Relaxed structures: Fm-3m K2O(111) on P-3m1 Sm2O2Se(01-11)

7 cells of K2O(111) on 4 of Sm2O2Se(01-11), with [1-21] along [1-213]; the film is strained by +2.7% and −2.9% in the plane and +0.3% along its normal. The learned potential PET-MAD placed the film on the substrate, for up to three pairs of terminations. DFT then relaxed up to 6 Å on each side of the interface, with the rest of the substrate held and the rest of the film rigid, and the same atoms of each slab alone.

The interface (70 K, 83 O, 24 Se and 48 Sm atoms), relaxed in r2SCAN+rVV10:
225
Lattice="-1.9634 7.7195 0 -15.7072 0 0 0 0 50.4" pbc="T T F"
O -15.708 3.087 7.527
O -11.781 3.087 7.527
O -7.855 3.087 7.527
O -3.928 3.087 7.527
Se -13.744 7.395 7.946
Se -9.817 7.395 7.946
Se -5.89 7.395 7.946
Se -1.963 7.395 7.946
Sm -13.745 2.127 8.049
Sm -9.819 2.127 8.049
Sm -5.892 2.127 8.049
Sm -1.965 2.127 8.049
Sm -15.708 5.106 8.405
Sm -11.782 5.106 8.405
Sm -7.855 5.106 8.405
Sm -3.928 5.106 8.405
O -13.744 4.166 9.101
O -9.818 4.166 9.101
O -5.891 4.166 9.101
O -1.964 4.166 9.101
O -13.742 1.567 10.218
O -9.816 1.567 10.218
O -5.889 1.567 10.218
O -1.962 1.567 10.218
Sm -15.708 0.562 10.889
Sm -11.781 0.562 10.889
Sm -7.854 0.562 10.889
Sm -3.927 0.562 10.889
Se -15.708 5.965 11.105
Se -11.782 5.965 11.105
Se -7.855 5.965 11.105
Se -3.928 5.965 11.105
Sm -13.742 3.622 11.246
Sm -9.816 3.622 11.246
Sm -5.889 3.622 11.246
Sm -1.962 3.622 11.246
O -15.705 2.641 11.921
O -11.779 2.641 11.921
O -7.852 2.641 11.921
O -3.925 2.641 11.921
O -15.707 0.104 13.113
O -11.78 0.104 13.113
O -7.854 0.104 13.113
O -3.927 0.104 13.113
Sm -15.707 6.793 13.871
Sm -11.78 6.793 13.871
Sm -7.854 6.793 13.871
Sm -3.927 6.793 13.871
Se -13.744 4.494 14.005
Se -9.817 4.494 14.005
Se -5.89 4.494 14.005
Se -1.963 4.494 14.005
Sm -15.707 2.196 14.14
Sm -11.78 2.196 14.14
Sm -7.854 2.196 14.14
Sm -3.927 2.196 14.14
O -13.744 1.165 14.897
O -9.817 1.165 14.897
O -5.89 1.165 14.897
O -1.963 1.165 14.897
O -15.707 6.325 16.166
O -11.78 6.325 16.166
O -7.854 6.325 16.166
O -3.927 6.325 16.166
Sm -13.744 5.295 16.923
Sm -9.817 5.295 16.923
Sm -5.89 5.295 16.923
Sm -1.963 5.295 16.923
Se -15.707 2.996 17.058
Se -11.78 2.996 17.058
Se -7.854 2.996 17.058
Se -3.927 2.996 17.058
Sm -13.744 0.698 17.193
Sm -9.817 0.698 17.193
Sm -5.89 0.698 17.193
Sm -1.963 0.698 17.193
O -13.744 7.387 17.95
O -9.817 7.387 17.95
O -5.89 7.387 17.95
O -1.963 7.387 17.95
O -13.743 4.844 19.209
O -9.832 4.836 19.216
O -5.87 4.85 19.216
O -1.957 4.855 19.208
Sm -15.707 3.815 19.903
Sm -11.769 3.807 19.916
Sm -3.933 3.824 19.913
Sm -7.847 3.871 20.021
Se -13.747 1.483 20.061
Se -9.81 1.496 20.073
Se -5.891 1.527 20.085
Se -1.955 1.503 20.079
Sm -13.722 6.917 20.269
Sm -9.792 6.91 20.297
Sm -5.923 6.928 20.291
Sm -1.965 6.928 20.261
O -7.848 5.958 20.909
O -15.706 5.895 21.005
O -11.787 5.867 21.029
O -3.916 5.918 21.013
O -11.791 3.242 22.127
O -15.7 3.276 22.121
O -3.909 3.305 22.128
O -7.848 3.277 22.252
Sm -13.745 2.245 22.831
Sm -9.783 2.254 22.865
Sm -5.877 2.319 22.887
Sm -1.968 2.317 22.855
Sm -15.683 5.311 23.226
Sm -3.918 5.368 23.236
Sm -11.786 5.248 23.266
Se -13.753 7.704 23.339
Se -15.699 0.055 23.446
Se -9.834 7.704 23.363
Se -3.909 0.074 23.473
O -13.766 4.241 23.89
O -1.95 4.358 23.852
O -9.937 4.184 23.971
O -5.763 4.283 23.956
Sm -7.874 5.327 23.966
O -7.92 5.438 26.09
K -6.757 0.472 26.323
K -2.435 1.354 26.458
K -14.033 2.771 26.479
K -9.938 3.58 26.518
K -5.376 4.556 26.521
K -17.18 5.94 26.501
K -13.027 7.128 26.49
O -9.125 1.095 27.625
O -4.928 2.058 27.594
O -16.386 3.23 27.606
O -12.184 4.431 27.613
O -3.822 6.495 27.586
O -15.299 7.657 27.668
K -6.232 7.271 28.192
K -10.543 6.303 28.29
K -15.736 0.712 28.412
K -7.327 2.799 28.375
K -3.068 3.933 28.449
K -14.67 5.152 28.441
K -11.631 1.816 28.484
K -4.875 2.066 30.25
K -3.784 6.515 30.234
K -9.125 1.018 30.28
K -16.364 3.203 30.279
K -12.195 4.34 30.267
K -7.991 5.411 30.328
K -15.295 7.618 30.308
O -7.344 2.904 31.111
O -10.354 6.156 31.111
O -6.272 7.196 31.106
O -15.762 0.634 31.21
O -11.524 1.744 31.216
O -3.123 3.915 31.2
O -14.604 5.054 31.218
K -6.672 0.256 32.08
K -2.465 1.359 32.08
K -13.965 2.461 32.08
K -9.758 3.564 32.08
K -5.55 4.667 32.08
K -17.05 5.77 32.08
K -12.843 6.872 32.08
K -15.736 0.613 33.911
K -11.529 1.716 33.911
K -7.321 2.819 33.911
K -3.114 3.922 33.911
K -14.614 5.024 33.911
K -10.407 6.127 33.911
K -6.2 7.23 33.911
O -6.67 0.251 34.828
O -2.463 1.353 34.828
O -13.963 2.456 34.828
O -9.755 3.559 34.828
O -5.548 4.662 34.828
O -17.048 5.764 34.828
O -12.841 6.867 34.828
K -9.103 0.991 35.747
K -4.896 2.094 35.747
K -16.396 3.196 35.747
K -12.188 4.299 35.747
K -7.981 5.402 35.747
K -3.774 6.505 35.747
K -15.274 7.608 35.747
K -6.667 0.246 37.577
K -2.46 1.348 37.577
K -13.96 2.451 37.577
K -9.752 3.554 37.577
K -5.545 4.657 37.577
K -17.045 5.76 37.577
K -12.838 6.862 37.577
O -9.1 0.973 38.474
O -4.893 2.076 38.474
O -16.392 3.179 38.474
O -12.185 4.281 38.474
O -7.978 5.384 38.474
O -3.771 6.487 38.474
O -15.27 7.59 38.474
K -15.73 0.597 39.39
K -11.523 1.699 39.39
K -7.316 2.802 39.39
K -3.109 3.905 39.39
K -14.609 5.008 39.39
K -10.401 6.111 39.39
K -6.194 7.213 39.39
K -9.071 0.904 41.213
K -4.864 2.006 41.213
K -16.364 3.109 41.213
K -12.157 4.212 41.213
K -7.949 5.315 41.213
K -3.742 6.418 41.213
K -15.242 7.521 41.213
O -15.714 0.554 42.124
O -11.506 1.657 42.124
O -7.299 2.76 42.124
O -3.092 3.863 42.124
O -14.592 4.965 42.124
O -10.385 6.068 42.124
O -6.177 7.171 42.124
K -6.631 0.14 43.181
K -2.424 1.242 43.181
K -13.924 2.345 43.181
K -9.717 3.448 43.181
K -5.509 4.551 43.181
K -17.009 5.654 43.181
K -12.802 6.756 43.181

The strained slab of Fm-3m K2O(111) alone (70 K and 35 O atoms), relaxed in r2SCAN+rVV10:
105
Lattice="-1.9634 7.7195 0 -15.7072 0 0 0 0 30.24" pbc="T T F"
K -6.865 0.609 6.818
K -2.657 1.708 6.82
K -14.158 2.811 6.816
K -9.949 3.911 6.818
K -5.743 5.011 6.819
K -17.243 6.118 6.816
K -13.036 7.222 6.816
O -13.485 0.181 7.817
O -9.279 1.285 7.818
O -5.071 2.388 7.82
O -16.57 3.49 7.818
O -12.363 4.592 7.818
O -8.156 5.694 7.821
O -3.949 6.798 7.819
K -15.919 0.926 8.723
K -11.715 2.032 8.721
K -7.507 3.134 8.727
K -3.298 4.239 8.723
K -14.797 5.34 8.721
K -10.591 6.442 8.72
K -6.385 7.543 8.72
K -13.462 0.131 10.546
K -9.257 1.232 10.546
K -5.047 2.337 10.546
K -16.548 3.44 10.545
K -12.34 4.543 10.546
K -8.135 5.647 10.549
K -3.928 6.748 10.548
O -15.893 0.862 11.462
O -11.686 1.965 11.462
O -7.479 3.067 11.463
O -3.271 4.171 11.462
O -14.771 5.274 11.461
O -10.565 6.377 11.462
O -6.357 7.479 11.462
K -6.822 0.485 12.378
K -2.615 1.588 12.378
K -14.114 2.691 12.378
K -9.907 3.793 12.378
K -5.7 4.896 12.378
K -17.2 5.999 12.378
K -12.992 7.102 12.378
K -15.886 0.842 14.209
K -11.678 1.945 14.209
K -7.471 3.048 14.209
K -3.264 4.151 14.209
K -14.764 5.254 14.209
K -10.556 6.356 14.209
K -6.349 7.459 14.209
O -6.819 0.48 15.126
O -2.612 1.583 15.126
O -14.112 2.685 15.126
O -9.905 3.788 15.126
O -5.697 4.891 15.126
O -17.197 5.994 15.126
O -12.99 7.096 15.126
K -13.46 0.117 16.045
K -9.253 1.22 16.045
K -5.045 2.323 16.045
K -16.545 3.426 16.045
K -12.338 4.529 16.045
K -8.131 5.631 16.045
K -3.923 6.734 16.045
K -6.816 0.475 17.875
K -2.609 1.578 17.875
K -14.109 2.68 17.875
K -9.902 3.783 17.875
K -5.695 4.886 17.875
K -17.195 5.989 17.875
K -12.987 7.092 17.875
O -13.457 0.1 18.771
O -9.249 1.202 18.771
O -5.042 2.305 18.771
O -16.542 3.408 18.771
O -12.335 4.511 18.771
O -8.127 5.613 18.771
O -3.92 6.716 18.771
K -15.88 0.826 19.688
K -11.673 1.929 19.688
K -7.465 3.031 19.688
K -3.258 4.134 19.688
K -14.758 5.237 19.688
K -10.551 6.34 19.688
K -6.343 7.443 19.688
K -13.428 0.03 21.511
K -9.221 1.133 21.511
K -5.013 2.236 21.511
K -16.513 3.338 21.511
K -12.306 4.441 21.511
K -8.099 5.544 21.511
K -3.892 6.647 21.511
O -15.863 0.783 22.422
O -11.656 1.886 22.422
O -7.449 2.989 22.422
O -3.241 4.092 22.422
O -14.741 5.195 22.422
O -10.534 6.297 22.422
O -6.327 7.4 22.422
K -6.781 0.369 23.478
K -2.573 1.472 23.478
K -14.073 2.574 23.478
K -9.866 3.677 23.478
K -5.659 4.78 23.478
K -17.159 5.883 23.478
K -12.951 6.986 23.478
